Relaxed structures from a DFT study of randomly placed interstitial O atoms in Al (Fm-3m); 5.8 per 100 lattice sites

They can include metastable forms, forms that only their symmetry keeps from distorting, and reference structures, such as a clean host or a free molecule. Many lattices were held, and may come from another functional. Learned potentials proposed many of the starting structures, and made any amorphous part.

A periodic cell (208 Al and 12 O atoms), relaxed in PBEsol with the lattice free:
220
Lattice="4.059 -10.1136 10.1514 4.0629 -8.1165 -12.209 14.1564 6.0512 0.0031" pbc="T T T"
Al 6.1 -8.116 -10.195
Al 8.109 -6.103 -10.162
Al 12.165 -6.077 -10.19
Al 10.136 -4.051 -10.169
Al 18.252 -4.06 -10.171
Al 16.215 -2.056 -10.16
Al 14.276 -4.115 -10.087
Al 6.084 -10.086 -8.168
Al 8.076 -8.072 -8.15
Al 4.067 -8.088 -8.138
Al 12.21 -8.027 -8.143
Al 6.079 -6.09 -8.14
Al 10.17 -6.077 -8.116
Al 14.22 -6.086 -8.099
Al 18.237 -6.101 -8.129
Al 8.192 -4.133 -8.055
Al 12.18 -4.057 -8.117
Al 16.236 -4.056 -8.082
Al 14.177 -2.05 -8.116
Al 16.185 -0.037 -8.139
O 9.158 -11.096 -7.097
O 11.088 -9.179 -7.109
Al 6.144 -12.039 -6.212
Al 18.134 -8.175 -6.183
Al 6.036 -8.064 -6.112
Al 14.185 -8.128 -6.08
Al 4.051 -6.065 -6.12
Al 8.076 -6.071 -6.091
Al 12.161 -6.086 -6.104
Al 16.19 -6.093 -6.079
Al 10.159 -4.063 -6.088
Al 14.185 -4.063 -6.091
Al 6.06 -4.05 -6.113
Al 18.221 -4.047 -6.092
Al 8.077 -2.061 -6.072
Al 12.15 -2.044 -6.095
Al 16.195 -2.025 -6.11
Al 14.175 -0.019 -6.11
Al 10.226 -12.246 -6.031
Al 12.232 -10.224 -6.009
Al 8.02 -10.022 -6.038
Al 10.042 -8.024 -6.035
O 19.276 -7.107 -5.102
Al 10.153 -14.227 -4.069
Al 8.143 -12.177 -4.066
Al 16.224 -12.181 -4.09
Al 6.061 -10.107 -4.075
Al 18.203 -10.135 -4.068
Al 4.048 -8.074 -4.093
Al 8.065 -8.121 -4.052
Al 12.154 -8.14 -4.072
Al 16.19 -8.109 -4.069
Al 6.056 -6.094 -4.109
Al 10.114 -6.114 -4.088
Al 14.174 -6.085 -4.076
Al 8.093 -4.076 -4.095
Al 12.154 -4.068 -4.09
Al 4.053 -4.041 -4.108
Al 16.187 -4.049 -4.088
Al 10.137 -2.062 -4.07
Al 6.071 -2.033 -4.079
Al 14.186 -2.026 -4.096
Al 12.158 -0.017 -4.092
Al 16.198 -0.001 -4.095
Al 14.164 1.993 -4.07
Al 12.197 -12.197 -4.04
Al 10.141 -10.155 -4.039
Al 14.208 -10.149 -4.045
Al 20.347 -8.199 -4
Al 18.159 -6.025 -4.012
Al 8.108 -0.059 -4.045
Al 10.149 -16.253 -2.067
Al 12.166 -14.201 -2.053
Al 16.135 -14.241 -2.139
Al 6.099 -12.187 -2.057
Al 10.145 -12.199 -2.055
Al 14.205 -12.164 -2.052
Al 18.321 -12.08 -2.118
Al 8.109 -10.17 -2.069
Al 12.183 -10.13 -2.059
Al 10.108 -8.173 -2.084
Al 6.031 -8.123 -2.074
Al 14.188 -8.126 -2.05
Al 4.039 -6.07 -2.08
Al 8.065 -6.139 -2.074
Al 12.148 -6.14 -2.099
Al 10.06 -4.169 -2.134
Al 6.141 -4.14 -2.132
Al 14.218 -4.063 -2.087
Al 18.19 -4.055 -2.056
Al 2.006 -4.046 -2.053
Al 3.971 -1.954 -2.144
Al 12.211 -2.016 -2.119
Al 16.178 -2.032 -2.082
Al 14.19 -0.006 -2.09
Al 8.138 -14.209 -2.048
Al 20.285 -10.152 -2.024
Al 16.217 -10.119 -2.032
Al 18.245 -8.114 -2.035
Al 16.2 -6.098 -2.039
Al 8.105 -2.05 -2.028
Al 6.069 0.002 -2.047
Al 10.14 -0.015 -2.032
Al 12.142 2.004 -2.05
Al 14.153 4 -2.013
O 5.053 -3.037 -1.051
O 17.226 -13.165 -1.033
O 11.142 -3.132 -0.975
Al 10.074 -14.29 -0.083
Al 12.233 -12.081 -0.081
Al 6.144 -10.226 -0.104
Al 8.071 -8.149 -0.062
Al 12.151 -8.144 -0.051
Al 3.964 -8.033 -0.101
Al 10.042 -6.191 -0.111
Al 6.045 -6.096 -0.053
Al 12.226 -0.089 -0.086
Al 10.058 2.086 -0.087
Al 8.109 -16.228 -0.015
Al 8.104 -12.202 -0.026
Al 10.13 -10.174 -0.043
Al 14.183 -10.105 -0.003
Al 18.232 -10.138 -0.014
Al 16.221 -8.137 -0.014
Al 20.241 -8.147 -0.012
Al 14.249 -6.149 -0.046
Al 18.218 -6.123 -0.002
Al 3.948 -4.113 0.03
Al 8.075 -4.062 -0.009
Al 12.411 -4.109 -0.024
Al 16.195 -4.078 -0.022
Al 14.217 -2.053 -0.035
Al 2.001 -2.035 -0.02
Al 0.012 -0.017 0.016
Al 4.041 0.007 -0.009
Al 8.085 0.032 -0.008
Al 16.157 -0.018 -0.032
Al 6.042 2.031 -0.008
Al 14.165 2 -0.001
Al 12.149 4.049 0.014
Al 16.141 -12.076 0.065
Al 10.074 -1.966 0.072
Al 6.139 -1.944 0.051
O 11.145 -13.182 1.001
O 5.062 -9.122 0.985
O 11.144 -5.094 0.989
O 11.163 1.019 1.015
Al 10.042 -8.189 1.921
Al 8.091 -14.175 2.005
Al 6.051 -12.168 2.02
Al 14.179 -12.156 2.049
Al 8.071 -10.122 2.003
Al 12.124 -10.138 2.023
Al 16.208 -10.139 2.049
Al 14.197 -8.17 2.037
Al 18.216 -8.141 2.022
Al 16.183 -6.162 2.013
Al 4.041 -6.072 1.994
Al 12.397 -6.102 1.996
Al 8.077 -6.047 2.01
Al 1.993 -4.056 2.021
Al 14.22 -4.067 2.027
Al 6.05 -4.048 1.993
Al 16.172 -2.066 2.009
Al 4.007 -2.025 1.986
Al 8.105 -2.013 2.039
Al 14.178 -0.039 2.01
Al 6.073 0.079 2.014
Al 10.044 -12.094 2.091
Al 6.136 -8.01 2.068
Al 18.132 -4.151 2.091
Al 10.086 -3.973 2.126
Al 12.142 -2.025 2.05
Al 10.056 -0.038 2.127
Al 12.237 2.093 2.126
O 11.122 -7.046 2.976
Al 6.032 -1.998 3.824
Al 20.236 -8.111 4.041
Al 4.14 -8.019 4.004
Al 16.115 -4.162 4.019
Al 4 -4.092 3.989
Al 14.14 -2.068 4.044
Al 16.162 -0.021 4.038
Al 8.068 -12.126 4.054
Al 14.182 -10.162 4.078
Al 6.071 -10.096 4.061
Al 10.118 -10.121 4.063
Al 12.184 -8.19 4.11
Al 8.105 -8.068 4.051
Al 16.211 -8.139 4.064
Al 14.187 -6.141 4.088
Al 18.197 -6.129 4.077
Al 6.099 -6.032 4.079
Al 8.119 -4.043 4.093
Al 12.129 -4.046 4.09
Al 10.112 -2.008 4.144
Al 12.122 -0.007 4.077
Al 10.07 -5.994 4.152
O 17.19 -3.036 5.1
Al 6.07 -12.164 6.061
Al 8.107 -10.095 6.058
Al 6.09 -8.102 6.092
Al 10.134 -8.109 6.09
Al 14.182 -8.134 6.093
Al 4.079 -6.064 6.084
Al 8.117 -6.106 6.129
Al 12.141 -6.103 6.093
Al 16.201 -6.118 6.106
Al 14.146 -4.075 6.083
Al 12.123 -2.052 6.113
Al 10.138 -4.072 6.161
Al 18.293 -4.14 6.172
Al 16.076 -1.994 6.19
Al 6.092 -10.12 8.126
Al 4.077 -8.122 8.143
Al 8.099 -8.11 8.12
Al 12.122 -8.121 8.08
Al 10.118 -6.101 8.125
Al 14.167 -6.063 8.087
Al 16.218 -4.071 8.139

A periodic cell (208 Al and 12 O atoms), relaxed in PBEsol with the lattice free:
220
Lattice="4.0852 -8.0927 -12.172 -12.151 4.0991 -8.1149 8.079 12.153 -4.0972" pbc="T T T"
Al 0.081 6.203 -22.279
Al -2.076 4.034 -22.249
Al -4.132 0.117 -20.364
Al -6.076 -1.977 -20.282
Al -2.023 2.06 -20.305
Al -4.048 4.091 -20.291
Al 0 4.098 -20.321
Al -2.003 6.12 -20.298
Al 2.031 6.111 -20.328
Al 0.005 8.155 -20.302
O -3.024 -0.979 -19.296
Al 3.944 1.975 -18.393
Al 6.14 4.181 -18.355
Al 4.007 6.04 -18.384
Al -8.08 -1.991 -18.272
Al -6.076 0.046 -18.277
Al -4.028 2.083 -18.297
Al 0.012 2.057 -18.33
Al -2.026 4.099 -18.309
Al 2.012 4.077 -18.329
Al -4.019 6.114 -18.285
Al 0.01 6.116 -18.306
Al -2.007 8.134 -18.296
Al 2.01 8.159 -18.305
Al 0.003 10.166 -18.278
Al -2.036 12.182 -18.275
Al -6.057 -4.01 -18.248
Al -4.118 -2.053 -18.187
Al -1.936 0.114 -18.215
O 5.093 2.988 -17.296
O 5.053 7.167 -17.284
Al -0.059 4.035 -16.363
Al 2.063 6.218 -16.351
Al -2.001 -5.987 -16.268
Al 0.032 -3.969 -16.27
Al -2.012 -1.969 -16.275
Al -8.139 -0.056 -16.27
Al 0.048 0.05 -16.27
Al -5.969 2.146 -16.299
Al -2.021 2.071 -16.256
Al 2.062 2.051 -16.295
Al -6.039 6.123 -16.263
Al -4.013 8.117 -16.284
Al -0.004 8.167 -16.258
Al -2.017 10.151 -16.267
Al -4.034 -4.034 -16.238
Al -6.083 -1.996 -16.219
Al 2.043 -1.977 -16.24
Al -4.046 0.029 -16.239
Al 4.059 -0.001 -16.245
Al -4.013 4.1 -16.25
Al 8.125 4.072 -16.238
Al 4.07 4.154 -16.182
Al -2.016 6.106 -16.249
Al 6.141 6.055 -16.196
Al 3.979 8.232 -16.173
Al 2.007 10.164 -16.242
Al 6.171 1.954 -16.148
O -7.082 1.082 -15.199
O 1.042 5.094 -15.242
Al -1.943 -3.933 -14.313
Al -2.08 -0.018 -14.291
Al 0.149 2.123 -14.323
Al -5.99 8.089 -14.305
Al -4.025 10.142 -14.253
Al 0.053 -5.986 -14.223
Al 2.061 -4.003 -14.213
Al -4.036 -2.004 -14.215
Al 0.035 -1.953 -14.238
Al 4.057 -2.012 -14.202
Al 8.099 -2.028 -14.22
Al 2.073 0.031 -14.199
Al 6.095 -0.028 -14.199
Al 4.111 2.011 -14.202
Al 8.138 1.998 -14.188
Al -4.032 2.061 -14.205
Al 6.088 4.014 -14.175
Al -6.04 4.11 -14.2
Al -2.022 4.111 -14.223
Al 10.137 4.054 -14.238
Al 8.048 5.989 -14.154
Al -4.033 6.096 -14.222
Al 4.058 6.132 -14.182
Al -0.062 6.193 -14.155
Al 6.054 8.105 -14.232
Al -2.03 8.151 -14.228
Al 1.992 8.157 -14.19
Al -0.002 10.161 -14.218
Al -2.002 12.171 -14.243
Al -5.993 -0.035 -14.127
Al -8.114 2.183 -14.076
Al 2.162 4.032 -14.14
O -0.97 1.09 -13.251
Al -0.036 -3.944 -12.253
Al -3.963 12.119 -12.292
Al 2.131 -6.116 -12.237
Al 4.075 -4.038 -12.17
Al -2.018 -1.975 -12.218
Al 2.052 -1.994 -12.159
Al 6.065 -2.016 -12.186
Al 4.09 0.003 -12.166
Al -4.049 0.056 -12.176
Al 2.1 2.032 -12.178
Al 6.11 2.007 -12.161
Al -6.056 2.064 -12.151
Al 4.086 4.048 -12.153
Al 8.118 4.006 -12.17
Al -4.043 4.095 -12.179
Al 0.018 4.129 -12.19
Al 10.111 6.04 -12.191
Al -6.089 6.113 -12.204
Al -2.036 6.131 -12.181
Al 2.027 6.099 -12.172
Al 6.06 6.057 -12.178
Al -4.044 8.132 -12.202
Al -0.011 8.144 -12.175
Al 4.04 8.127 -12.196
Al 8.092 8.055 -12.207
Al -2.016 10.135 -12.203
Al 2.008 10.164 -12.213
Al -0.01 12.185 -12.208
Al -2.022 14.213 -12.195
Al -8.064 0.04 -12.144
Al 0.095 -0.008 -12.117
Al -10.043 2.01 -12.057
Al -2.069 2.125 -12.103
Al -8.089 4.127 -12.136
Al -5.997 10.221 -12.111
O -5.075 13.192 -11.206
O 1.04 -5.031 -11.142
Al -2.06 -0.027 -10.205
Al 6.113 0.017 -10.165
Al 0.084 2.109 -10.199
Al 6.098 4.043 -10.166
Al -6.076 4.08 -10.168
Al 2.047 4.085 -10.17
Al 8.117 6.047 -10.163
Al -4.052 6.108 -10.186
Al -0.016 6.11 -10.167
Al 4.052 6.062 -10.196
Al -6.105 8.135 -10.166
Al -2.046 8.128 -10.172
Al 2.009 8.13 -10.199
Al 6.066 8.07 -10.212
Al -4.051 10.144 -10.153
Al -0.044 10.158 -10.217
Al 4.018 10.156 -10.21
Al -2.037 12.184 -10.195
Al 2 12.207 -10.22
Al -0.021 14.206 -10.196
Al 2.133 -3.946 -10.07
Al -4.046 -1.978 -10.13
Al 0.028 -2.027 -10.135
Al 4.111 -2.002 -10.137
Al -6.062 0.045 -10.118
Al 2.091 0.016 -10.118
Al 4.097 2.037 -10.146
Al -8.069 2.062 -10.109
Al -4.06 2.055 -10.118
Al -10.136 4.093 -10.116
Al -2.022 4.108 -10.137
Al -8.125 6.112 -10.148
O -0.981 1.022 -9.041
Al 4.103 8.074 -8.25
Al 1.925 10.229 -8.279
Al 4.069 4.066 -8.181
Al -6.02 6.035 -8.223
Al 1.986 6.081 -8.18
Al 6.091 6.054 -8.182
Al -4.055 8.122 -8.156
Al -0.039 8.118 -8.175
Al 8.106 8.073 -8.159
Al -2.088 10.145 -8.186
Al 6.046 10.137 -8.186
Al -0.051 12.169 -8.198
Al 4.011 12.226 -8.168
Al -2.027 -2.04 -8.148
Al 2.075 -2.031 -8.072
Al -4.052 0.037 -8.113
Al 4.122 0.038 -8.113
Al -6.073 2.06 -8.118
Al 2.072 2.055 -8.146
Al -12.129 4.092 -8.101
Al -8.104 4.07 -8.119
Al -4.051 4.087 -8.121
Al 0.003 4.092 -8.14
Al -2.034 6.111 -8.135
Al 0.133 -0.096 -8.049
Al -2.099 2.128 -8.019
O 2.996 9.158 -7.135
Al -0.073 -2.114 -6.153
Al 3.94 6.139 -6.237
Al 6.083 8.135 -6.156
Al -2.033 0.018 -6.063
Al 2.112 0.107 -6.119
Al 4.087 2.049 -6.098
Al -4.069 2.078 -6.077
Al 0.01 2.061 -6.064
Al -6.102 4.078 -6.115
Al -2.05 4.105 -6.09
Al 2.005 4.061 -6.103
Al -4.049 6.114 -6.121
Al -0.055 6.062 -6.108
Al 1.914 8.02 -6.061
Al -2.073 8.099 -6.13
Al 8.103 10.116 -6.124
Al 4.121 10.25 -6.079
Al 6.064 12.223 -6.139
O 5.049 5.106 -5.125
O 1.005 -1.016 -5.045
Al 6.026 10.227 -4.164
Al 1.989 2.042 -4.052
Al -2.049 2.091 -4.078
Al -0.033 4.073 -4.065
Al 1.978 6.048 -4.063
Al 4.034 8.12 -4.084
Al -0.079 0.095 -3.975
Al 3.969 3.988 -4.019
Al 0.001 2.054 -2.029
Al 1.963 4.04 -2.041

A periodic cell (208 Al and 12 O atoms), relaxed in PBEsol with the lattice free:
220
Lattice="-0.0304 8.1018 12.1619 -0.0195 -12.1271 8.0908 16.2609 -0.0009 -0.0401" pbc="T T T"
O 13.212 -1.005 1
Al 0.087 -2.103 1.928
Al 10.204 -0.125 1.944
Al 4.043 -2.044 1.997
Al 8.061 -2.047 2.047
Al 2.058 -0.017 2.011
Al 6.088 -0.005 2.015
Al 14.248 0.247 1.966
Al 12.115 -2.131 2.089
O 15.187 -1.033 2.944
O 9.193 1.083 2.936
Al 10.113 -6.067 4.043
Al 14.211 -6.056 4.004
Al 4.001 -4.066 4.014
Al 16.205 -4.057 3.979
Al 5.958 -2.126 3.983
Al 2.006 -1.999 4.01
Al 8.1 0.013 4.041
Al 6.082 2.022 4.038
Al 14.26 2.036 4.034
Al 8.079 -4.079 4.057
Al 12.127 -4.087 4.058
Al 14.104 -2.1 4.085
Al 10.096 -2.042 4.087
Al 4.032 -0.004 4.053
Al 12.181 -0.022 4.067
Al 0.051 0.057 4.097
Al 2.059 2.03 4.063
Al 10.263 2.073 4.114
O 7.015 -1.058 5.127
Al 10.107 -8.047 6.041
Al 14.212 -8.042 6.022
Al 4.122 -6.107 5.997
Al 8.101 -6.056 6.045
Al 16.218 -6.049 6.029
Al 1.907 -3.957 5.978
Al 16.206 -2.002 6.04
Al 10.228 3.941 6.047
Al 14.258 4.009 6.049
Al 2.019 -8.104 6.079
Al 6.09 -8.063 6.08
Al 12.156 -6.062 6.061
Al 6.068 -4.065 6.084
Al 10.132 -4.066 6.081
Al 14.185 -4.058 6.055
Al 3.994 -2.004 6.079
Al 12.14 -2.023 6.089
Al 2.014 0.025 6.088
Al 10.129 -0.022 6.068
Al 14.219 -0.012 6.063
Al 0.014 2.034 6.088
Al 8.109 1.994 6.082
Al 12.224 1.955 6.098
Al 4.043 2.052 6.096
Al 2.037 4.036 6.088
Al 6.068 4.034 6.067
Al 8.16 -2.118 6.18
Al 5.954 0.08 6.189
O 2.998 -5.042 7.073
Al 10.105 -10.039 8.027
Al 14.226 -10.021 8.03
Al 8.072 -8.032 8.038
Al 12.193 -11.873 8.076
Al 2.027 -10.121 8.094
Al 6.04 -10.096 8.054
Al -0.006 -8.09 8.072
Al 4.024 -8.093 8.081
Al 12.157 -8.04 8.057
Al 10.1 -6.052 8.052
Al 14.198 -6.064 8.06
Al 6.063 -6.033 8.084
Al 8.092 -4.051 8.102
Al 12.164 -4.018 8.063
Al 16.208 -4.046 8.051
Al 2.001 -2 8.087
Al 6.074 -1.991 8.137
Al 10.145 -2.017 8.116
Al 14.204 -2.022 8.064
Al 0.004 0.009 8.099
Al 4.017 0.021 8.142
Al 8.099 -0.006 8.133
Al 12.174 -0.009 8.087
Al 2.024 2.035 8.112
Al 6.042 2.029 8.142
Al 10.132 1.978 8.105
Al 14.237 2 8.064
Al 0.02 4.009 8.104
Al 4.049 4.048 8.108
Al 12.198 3.989 8.082
Al 1.922 -6.137 8.167
Al 4.103 -3.95 8.155
Al 8.018 3.95 8.197
Al 8.014 -9.989 9.973
Al 14.307 -8.133 10.025
Al 12.076 -5.979 10.011
Al 12.294 6.005 10.049
Al 0.056 -10.086 10.117
Al 4.034 -10.113 10.111
Al 12.196 -10.041 10.125
Al 2.024 -8.103 10.137
Al 6.028 -8.065 10.083
Al 10.113 -8.028 10.083
Al 4.021 -6.058 10.091
Al -0.019 -6.049 10.148
Al 8.056 -6.045 10.088
Al 1.998 -4.03 10.125
Al 6.075 -4.022 10.103
Al 10.09 -4.019 10.078
Al 14.212 -4.011 10.082
Al -0.008 -2.01 10.099
Al 4.056 -1.987 10.123
Al 8.116 -1.998 10.111
Al 12.184 -2.001 10.092
Al 2.017 0.017 10.111
Al 6.07 0.01 10.142
Al 10.152 0.007 10.111
Al 14.22 0.026 10.06
Al 0.005 2.007 10.106
Al 4.037 2.021 10.138
Al 8.095 2.008 10.15
Al 12.185 2.003 10.097
Al 2.069 4.023 10.116
Al 10.155 4.02 10.134
Al 14.262 3.981 10.068
Al 4.084 6.072 10.127
Al 6.058 4.049 10.166
Al 0.115 5.975 10.163
Al 8.109 6.043 10.171
O 13.188 -7.051 11.097
O 11.203 7.08 11.179
Al 14.294 -1.92 12.035
Al 14.299 6.02 12.038
Al 0.003 -8.07 12.147
Al 4.041 -8.093 12.128
Al 8.079 -8.058 12.106
Al 2.02 -6.061 12.137
Al 6.031 -6.081 12.073
Al 10.095 -6.068 12.105
Al 4.031 -4.06 12.081
Al 12.088 -4.066 12.062
Al 0.03 -3.995 12.137
Al 8.084 -4.005 12.085
Al 2.028 -1.989 12.103
Al 6.093 -2.013 12.095
Al 10.146 -2.008 12.108
Al 4.036 0.012 12.124
Al 8.111 0.027 12.121
Al 12.181 0.039 12.12
Al -0.029 0.05 12.107
Al 2.025 2.045 12.116
Al 6.059 2.01 12.148
Al 10.14 2.039 12.129
Al 14.2 2.031 12.101
Al 0.01 3.998 12.136
Al 4.045 4.034 12.148
Al 12.182 4.006 12.121
Al 2.077 6.038 12.136
Al 0.028 8.087 12.141
Al 12.15 -8.15 12.215
Al 14.312 -5.992 12.18
Al 8.07 4.012 12.178
Al 10.061 5.96 12.221
Al 6.062 6.072 12.154
Al 4.049 8.096 12.154
O 13.209 -2.99 13.163
Al 4.02 -6.101 14.139
Al 12.182 -6.084 14.14
Al 8.027 -6.012 14.073
Al 5.99 -4.113 14.062
Al 2.05 -4.045 14.132
Al 10.13 -3.994 14.144
Al 4.095 -2.077 14.058
Al 8.169 -1.913 14.069
Al 1.908 0.118 14.078
Al 14.187 0.05 14.131
Al 12.144 2.057 14.145
Al 16.192 2.051 14.12
Al 14.187 4.013 14.116
Al 0.058 -6.081 14.178
Al 14.319 -4.113 14.183
Al -0.019 -1.969 14.151
Al 12.099 -1.903 14.237
Al 6.078 0.022 14.156
Al 10.125 0.072 14.15
Al 4.025 2.04 14.153
Al 8.066 2.035 14.162
Al 2.003 4.028 14.151
Al 6.032 4.027 14.162
Al 10.089 4.006 14.198
O 2.993 -0.988 15.146
O 9.105 -7.094 15.204
O 7.072 -3.008 15.153
Al 14.176 -6.177 16.092
Al 0.097 -3.969 16.104
Al 2.06 -6.069 16.202
Al 6.056 -6.089 16.171
Al 10.239 -5.976 16.22
Al 8.149 -4.1 16.244
Al 4.037 -4.043 16.161
Al 12.199 -3.992 16.193
Al 10.093 -1.951 16.173
Al 14.196 -1.967 16.208
Al 8.076 0.043 16.18
Al 16.203 0.036 16.166
Al 4.098 0.085 16.242
Al 12.133 0.073 16.19
Al 6.076 2.05 16.172
Al 1.968 2.057 16.169
Al 1.936 -2.046 16.294
Al 5.981 -1.933 16.255
O 15.258 -5.042 17.139
Al 2.025 -4.056 18.234
Al 6.047 -4.015 18.225
Al 10.082 -3.93 18.166
Al 14.16 -3.95 18.237
Al 3.995 -2.004 18.24
Al 8.043 -1.985 18.208
Al 16.202 -1.984 18.199
Al 12.115 -1.915 18.197
Al 8.053 -4.016 20.212
